Relaxed structures from a DFT study of an adatom of O on free-standing monolayer WS2 (2H) under 2% biaxial tension

They can include metastable forms and reference structures, such as a clean host or a free molecule. Learned potentials proposed many of the starting structures, and made any amorphous part.

A slab (OS72W36, charge -1, net moment 1 μB), relaxed in r2SCAN+rVV10:
109
Lattice="19.4003 0 0 -9.7001 16.8011 0 0 0 19" pbc="T T F"
S 0.005 1.891 7.274
S 3.235 1.868 7.292
S 6.469 1.866 7.295
S 9.7 1.867 7.295
S 12.932 1.867 7.293
S 16.164 1.889 7.274
S -1.617 4.675 7.293
S 1.62 4.673 7.292
S 4.852 4.668 7.295
S 8.084 4.667 7.296
S 11.317 4.667 7.295
S 14.549 4.673 7.293
S -3.233 7.469 7.296
S 0.001 7.47 7.296
S 3.233 7.468 7.296
S 6.467 7.465 7.295
S 9.701 7.466 7.295
S 12.934 7.467 7.297
S -4.847 10.266 7.297
S -1.617 10.267 7.298
S 1.615 10.265 7.297
S 4.846 10.262 7.293
S 8.083 10.265 7.293
S 11.322 10.261 7.294
S -6.459 13.063 7.294
S -3.23 13.065 7.297
S -0.001 13.066 7.297
S 3.226 13.064 7.294
S 6.449 13.052 7.276
S 9.719 13.053 7.276
S -8.06 15.858 7.275
S -4.842 15.866 7.293
S -1.616 15.867 7.296
S 1.611 15.865 7.293
S 4.829 15.859 7.275
S 8.083 15.868 7.311
W 0.04 0.023 8.806
W 6.469 0 8.834
W 9.7 0 8.835
W 16.127 0.023 8.807
W -1.616 2.802 8.825
W 1.615 2.806 8.827
W 4.852 2.8 8.832
W 8.084 2.8 8.834
W 11.317 2.8 8.833
W 14.553 2.805 8.828
W -3.234 5.603 8.834
W 0.002 5.603 8.834
W 3.235 5.601 8.834
W 6.467 5.6 8.834
W 9.701 5.6 8.834
W 12.933 5.6 8.835
W -4.849 8.4 8.836
W -1.616 8.401 8.837
W 1.617 8.401 8.836
W 4.85 8.399 8.835
W 8.084 8.399 8.833
W 11.318 8.399 8.835
W -6.464 11.198 8.834
W -3.232 11.2 8.837
W 0 11.2 8.837
W 3.232 11.197 8.834
W 6.461 11.2 8.828
W 9.706 11.2 8.828
W -8.08 13.999 8.825
W -4.846 14 8.834
W -1.616 14 8.836
W 1.614 14 8.834
W 4.849 14 8.826
W 8.084 13.956 8.808
W -6.463 16.796 8.827
W 3.23 16.795 8.828
S 8.085 15.869 10.248
S 0.001 1.867 10.365
S 3.232 1.866 10.366
S 6.467 1.867 10.373
S 9.702 1.867 10.373
S 12.935 1.865 10.367
S 16.168 1.866 10.366
S -1.617 4.666 10.369
S 1.618 4.667 10.372
S 4.851 4.666 10.373
S 8.084 4.667 10.373
S 11.317 4.665 10.373
S 14.551 4.667 10.373
S -3.233 7.466 10.376
S 0.001 7.467 10.376
S 3.234 7.467 10.375
S 6.468 7.466 10.373
S 9.7 7.467 10.373
S 12.933 7.466 10.375
S -4.849 10.267 10.376
S -1.617 10.267 10.376
S 1.617 10.266 10.376
S 4.85 10.267 10.373
S 8.083 10.269 10.367
S 11.318 10.266 10.372
S -6.468 13.068 10.369
S -3.233 13.067 10.376
S 0.001 13.067 10.376
S 3.235 13.068 10.37
S 6.468 13.067 10.366
S 9.701 13.068 10.365
S -8.083 15.867 10.365
S -4.848 15.868 10.372
S -1.617 15.868 10.375
S 1.617 15.867 10.373
S 4.852 15.868 10.366
O 8.087 15.873 11.726

A slab (OS72W36, charge -2), relaxed in r2SCAN+rVV10:
109
Lattice="19.4003 0 0 -9.7001 16.8011 0 0 0 19" pbc="T T F"
S 0.006 1.889 7.275
S 3.238 1.867 7.29
S 6.471 1.867 7.291
S 9.702 1.867 7.292
S 12.935 1.867 7.291
S 16.167 1.889 7.275
S -1.614 4.675 7.291
S 1.621 4.673 7.29
S 4.854 4.668 7.291
S 8.086 4.667 7.292
S 11.319 4.668 7.292
S 14.551 4.673 7.291
S -3.23 7.47 7.293
S 0.003 7.47 7.293
S 3.236 7.468 7.293
S 6.469 7.467 7.292
S 9.703 7.467 7.292
S 12.937 7.468 7.293
S -4.845 10.266 7.293
S -1.614 10.267 7.294
S 1.617 10.266 7.293
S 4.849 10.263 7.291
S 8.086 10.266 7.292
S 11.324 10.263 7.291
S -6.457 13.064 7.292
S -3.228 13.066 7.293
S 0.001 13.066 7.293
S 3.23 13.064 7.292
S 6.451 13.054 7.276
S 9.721 13.054 7.276
S -8.06 15.859 7.275
S -4.841 15.866 7.29
S -1.614 15.867 7.293
S 1.613 15.866 7.291
S 4.832 15.859 7.275
S 8.086 15.867 7.317
W 0.045 0.024 8.806
W 6.471 0 8.828
W 9.701 0 8.829
W 16.127 0.024 8.807
W -1.614 2.803 8.822
W 1.617 2.806 8.823
W 4.854 2.8 8.827
W 8.086 2.8 8.828
W 11.319 2.801 8.827
W 14.556 2.806 8.824
W -3.231 5.604 8.829
W 0.004 5.604 8.828
W 3.237 5.601 8.828
W 6.47 5.6 8.828
W 9.703 5.6 8.828
W 12.935 5.602 8.829
W -4.847 8.401 8.831
W -1.614 8.401 8.831
W 1.619 8.401 8.83
W 4.852 8.399 8.829
W 8.086 8.4 8.828
W 11.32 8.399 8.829
W -6.461 11.198 8.829
W -3.23 11.2 8.831
W 0.002 11.2 8.831
W 3.234 11.198 8.829
W 6.463 11.2 8.825
W 9.709 11.2 8.825
W -8.078 13.999 8.822
W -4.844 14 8.829
W -1.614 14 8.83
W 1.616 14 8.829
W 4.85 13.999 8.823
W 8.086 13.952 8.807
W -6.46 16.796 8.823
W 3.233 16.796 8.824
S 8.086 15.868 10.244
S 0.003 1.869 10.36
S 3.235 1.866 10.359
S 6.469 1.867 10.364
S 9.703 1.867 10.365
S 12.937 1.866 10.36
S 16.17 1.869 10.36
S -1.613 4.667 10.362
S 1.62 4.668 10.364
S 4.853 4.666 10.364
S 8.086 4.667 10.365
S 11.319 4.666 10.365
S 14.553 4.668 10.365
S -3.23 7.468 10.367
S 0.003 7.468 10.367
S 3.237 7.467 10.366
S 6.47 7.467 10.365
S 9.702 7.467 10.365
S 12.936 7.467 10.367
S -4.846 10.267 10.367
S -1.614 10.267 10.367
S 1.619 10.267 10.367
S 4.852 10.266 10.365
S 8.086 10.268 10.36
S 11.321 10.266 10.365
S -6.464 13.068 10.362
S -3.23 13.067 10.367
S 0.002 13.067 10.367
S 3.236 13.067 10.362
S 6.468 13.066 10.361
S 9.705 13.067 10.361
S -8.079 15.867 10.36
S -4.846 15.868 10.364
S -1.614 15.868 10.366
S 1.618 15.867 10.365
S 4.851 15.867 10.361
O 8.087 15.869 11.725

A slab (OS72W36, charge -2, net moment 2 μB), relaxed in r2SCAN+rVV10:
109
Lattice="19.4003 0 0 -9.7001 16.8011 0 0 0 19" pbc="T T F"
S 6.491 1.875 7.726
S 9.723 1.875 7.735
S 4.87 4.682 7.726
S 8.11 4.681 7.733
S 3.231 7.474 7.727
S 6.486 7.481 7.735
S 1.598 10.258 7.735
S 4.837 10.261 7.734
S -0.016 13.055 7.735
S -1.611 15.861 7.727
S 1.605 15.858 7.734
S 3.257 1.879 7.757
S 12.96 1.87 7.779
S -1.615 4.629 7.816
S 1.621 4.688 7.752
S 11.341 4.675 7.76
S 14.568 4.652 7.797
S -3.239 7.452 7.779
S -0.014 7.457 7.756
S 9.72 7.483 7.76
S 12.94 7.47 7.779
S -4.865 10.269 7.779
S -1.635 10.256 7.753
S 8.1 10.287 7.779
S 11.314 10.289 7.797
S -6.498 13.087 7.816
S -3.248 13.059 7.756
S 3.218 13.058 7.755
S 6.437 13.059 7.788
S 4.829 15.845 7.788
S -4.829 15.86 7.752
S 16.193 1.835 7.853
S 0.029 1.861 7.851
S 9.687 13.105 7.853
S -8.073 15.895 7.851
S 8.143 15.901 8.113
W 3.306 0.016 9.315
W 6.496 0.007 9.269
W 9.695 -0.001 9.267
W 4.886 2.82 9.269
W 8.102 2.81 9.265
W 11.325 2.804 9.293
W 14.56 2.796 9.348
W 1.668 2.854 9.315
W -3.226 5.599 9.333
W 0.009 5.61 9.31
W 3.255 5.621 9.269
W 6.485 5.611 9.265
W 9.714 5.608 9.287
W 12.942 5.602 9.316
W -4.848 8.401 9.316
W -1.62 8.399 9.3
W 1.613 8.398 9.275
W 4.847 8.395 9.267
W 8.092 8.405 9.293
W 11.323 8.406 9.316
W -6.463 11.206 9.333
W -3.236 11.198 9.3
W -0.012 11.193 9.278
W 3.21 11.181 9.277
W 6.432 11.171 9.298
W 9.702 11.21 9.348
W -4.836 14.003 9.31
W -1.62 13.998 9.276
W 1.589 13.99 9.277
W 4.807 13.975 9.322
W 3.191 16.785 9.299
W -1.581 2.795 9.396
W 7.998 13.883 9.418
W -8.07 14.033 9.396
W 6.323 16.785 9.418
W 0.184 0.106 9.504
S 3.305 1.907 10.833
S 6.497 1.88 10.804
S 9.7 1.866 10.81
S 12.91 1.858 10.846
S 1.664 4.723 10.835
S 4.877 4.686 10.804
S 8.092 4.671 10.809
S 11.314 4.667 10.835
S 0.009 7.48 10.833
S 3.24 7.474 10.809
S 6.467 7.466 10.81
S 9.699 7.464 10.835
S 4.815 10.232 10.82
S -1.615 10.268 10.831
S 1.6 10.256 10.816
S 8.065 10.25 10.846
S 3.178 13.034 10.828
S -3.217 13.068 10.833
S -0.017 13.058 10.816
S -4.777 15.879 10.835
S -1.607 15.869 10.809
S 1.569 15.854 10.82
S 16.164 1.865 10.92
S 0.124 2.023 10.928
S -1.599 4.697 10.88
S 14.549 4.673 10.87
S -3.227 7.476 10.854
S 12.937 7.468 10.853
S -4.838 10.267 10.854
S 11.322 10.262 10.87
S 6.357 12.949 10.895
S -6.431 13.066 10.88
S 9.698 13.064 10.92
S 4.693 15.831 10.895
S -7.885 15.896 10.928
S 7.571 15.571 11.133
O 8.935 16.358 11.274

A slab (OS72W36, charge -2), relaxed in r2SCAN+rVV10:
109
Lattice="19.4003 0 0 -9.7001 16.8011 0 0 0 19" pbc="T T F"
S 0.005 1.886 7.276
S 3.237 1.864 7.292
S 6.47 1.863 7.293
S 9.702 1.863 7.293
S 12.935 1.864 7.292
S 16.167 1.886 7.276
S -1.614 4.671 7.293
S 1.621 4.67 7.292
S 4.853 4.664 7.293
S 8.086 4.664 7.294
S 11.319 4.664 7.294
S 14.551 4.67 7.293
S -3.231 7.466 7.295
S 0.002 7.466 7.295
S 3.235 7.464 7.295
S 6.469 7.463 7.294
S 9.703 7.463 7.294
S 12.937 7.464 7.296
S -4.845 10.262 7.296
S -1.614 10.263 7.296
S 1.617 10.262 7.294
S 4.848 10.258 7.292
S 8.086 10.262 7.293
S 11.324 10.259 7.293
S 6.451 13.05 7.275
S 9.721 13.05 7.276
S -6.458 13.06 7.294
S -3.228 13.062 7.295
S 0 13.062 7.294
S 3.229 13.06 7.292
S -8.06 15.855 7.276
S -4.841 15.862 7.292
S -1.614 15.863 7.294
S 1.613 15.862 7.291
S 4.832 15.855 7.275
S 8.086 15.864 7.317
W 0.044 0.021 8.807
W 16.127 0.02 8.807
W -1.614 2.799 8.823
W 1.616 2.802 8.825
W 4.853 2.797 8.829
W 8.086 2.796 8.83
W 11.319 2.797 8.829
W 14.556 2.802 8.825
W -3.232 5.6 8.831
W 0.004 5.6 8.831
W 3.237 5.598 8.831
W 6.469 5.597 8.83
W 9.703 5.597 8.83
W 12.936 5.598 8.831
W -4.847 8.397 8.833
W -1.614 8.397 8.833
W 1.619 8.397 8.832
W 4.852 8.395 8.83
W 8.086 8.396 8.829
W 11.32 8.396 8.831
W -6.462 11.194 8.831
W -3.23 11.196 8.833
W 0.002 11.197 8.832
W 3.233 11.194 8.83
W 6.463 11.197 8.825
W 9.709 11.197 8.825
W 8.085 13.948 8.806
W -8.078 13.996 8.823
W -4.844 13.996 8.83
W -1.614 13.997 8.831
W 1.616 13.996 8.829
W 4.85 13.996 8.822
W -6.461 16.792 8.825
W -3.229 16.798 8.83
W 0.001 16.797 8.83
W 3.232 16.792 8.824
S 8.086 15.862 10.244
S 0.002 1.865 10.362
S 3.235 1.862 10.361
S 6.469 1.864 10.366
S 9.703 1.863 10.366
S 12.938 1.862 10.361
S 16.17 1.864 10.361
S -1.614 4.663 10.364
S 1.62 4.664 10.366
S 4.853 4.662 10.366
S 8.086 4.663 10.366
S 11.319 4.662 10.367
S 14.553 4.664 10.367
S -3.23 7.464 10.37
S 0.003 7.464 10.369
S 3.236 7.463 10.368
S 6.47 7.463 10.366
S 9.702 7.464 10.367
S 12.936 7.463 10.369
S -4.847 10.264 10.369
S -1.614 10.264 10.369
S 1.619 10.263 10.369
S 4.851 10.263 10.366
S 8.085 10.266 10.361
S 11.32 10.263 10.367
S -6.464 13.064 10.363
S -3.23 13.064 10.368
S 0.002 13.064 10.368
S 3.236 13.064 10.362
S 6.467 13.063 10.361
S 9.704 13.063 10.361
S -8.079 15.863 10.362
S -4.846 15.864 10.366
S -1.614 15.864 10.367
S 1.618 15.864 10.365
S 4.851 15.863 10.361
O 8.086 15.855 11.725

A slab (OS72W36), relaxed in rev-vdW-DF2:
109
Lattice="19.4202 0 0 -9.7101 16.8184 0 0 0 19" pbc="T T F"
S 0.004 1.892 7.253
S 3.239 1.87 7.27
S 6.475 1.869 7.272
S 9.709 1.869 7.272
S 12.945 1.87 7.27
S 16.18 1.892 7.253
S -1.618 4.679 7.272
S 1.621 4.679 7.27
S 4.856 4.673 7.272
S 8.092 4.672 7.273
S 11.328 4.673 7.272
S 14.563 4.679 7.27
S -3.236 7.478 7.274
S 0 7.478 7.274
S 3.236 7.476 7.274
S 6.473 7.474 7.272
S 9.711 7.474 7.272
S 12.948 7.475 7.274
S -4.853 10.277 7.274
S -1.618 10.278 7.276
S 1.616 10.277 7.274
S 4.85 10.273 7.27
S 8.092 10.276 7.27
S 11.333 10.273 7.27
S -6.467 13.077 7.272
S -3.234 13.08 7.274
S -0.002 13.08 7.274
S 3.23 13.077 7.272
S 6.456 13.067 7.253
S 9.728 13.067 7.253
S -8.07 15.876 7.253
S -4.848 15.883 7.27
S -1.618 15.883 7.274
S 1.612 15.883 7.27
S 4.833 15.876 7.253
S 8.092 15.884 7.289
W 0.039 0.023 8.799
W 6.475 0.001 8.827
W 9.709 0 8.827
W 16.145 0.023 8.8
W -1.618 2.805 8.818
W 1.616 2.809 8.82
W 4.856 2.804 8.825
W 8.092 2.803 8.826
W 11.327 2.804 8.825
W 14.567 2.809 8.82
W -3.238 5.609 8.826
W 0.002 5.609 8.826
W 3.238 5.607 8.827
W 6.473 5.606 8.826
W 9.71 5.606 8.826
W 12.946 5.607 8.827
W -4.854 8.41 8.829
W -1.618 8.41 8.829
W 1.618 8.41 8.828
W 4.855 8.408 8.827
W 8.092 8.408 8.825
W 11.329 8.408 8.827
W -6.472 11.21 8.826
W -3.236 11.212 8.829
W 0 11.212 8.829
W 3.235 11.21 8.826
W 6.468 11.211 8.82
W 9.716 11.211 8.82
W -8.09 14.015 8.818
W -4.852 14.016 8.826
W -1.618 14.015 8.828
W 1.615 14.016 8.826
W 4.854 14.015 8.818
W 8.092 13.971 8.8
W -6.469 16.814 8.82
W 3.233 16.814 8.82
S 8.092 15.884 10.259
S 0.001 1.869 10.372
S 3.236 1.868 10.374
S 6.473 1.869 10.38
S 9.711 1.869 10.38
S 12.948 1.868 10.374
S 16.183 1.869 10.373
S -1.618 4.67 10.376
S 1.619 4.673 10.379
S 4.856 4.671 10.38
S 8.092 4.672 10.38
S 11.328 4.671 10.38
S 14.565 4.672 10.379
S -3.237 7.475 10.383
S 0 7.475 10.382
S 3.237 7.475 10.381
S 6.474 7.475 10.38
S 9.71 7.475 10.38
S 12.946 7.475 10.381
S -4.855 10.278 10.382
S -1.618 10.278 10.383
S 1.619 10.278 10.382
S 4.855 10.277 10.379
S 8.092 10.28 10.374
S 11.329 10.277 10.379
S -6.475 13.082 10.376
S -3.237 13.081 10.382
S 0 13.081 10.382
S 3.238 13.082 10.376
S 6.474 13.08 10.373
S 9.71 13.08 10.373
S -8.091 15.885 10.373
S -4.854 15.884 10.379
S -1.618 15.885 10.381
S 1.618 15.884 10.379
S 4.854 15.885 10.373
O 8.093 15.885 11.747
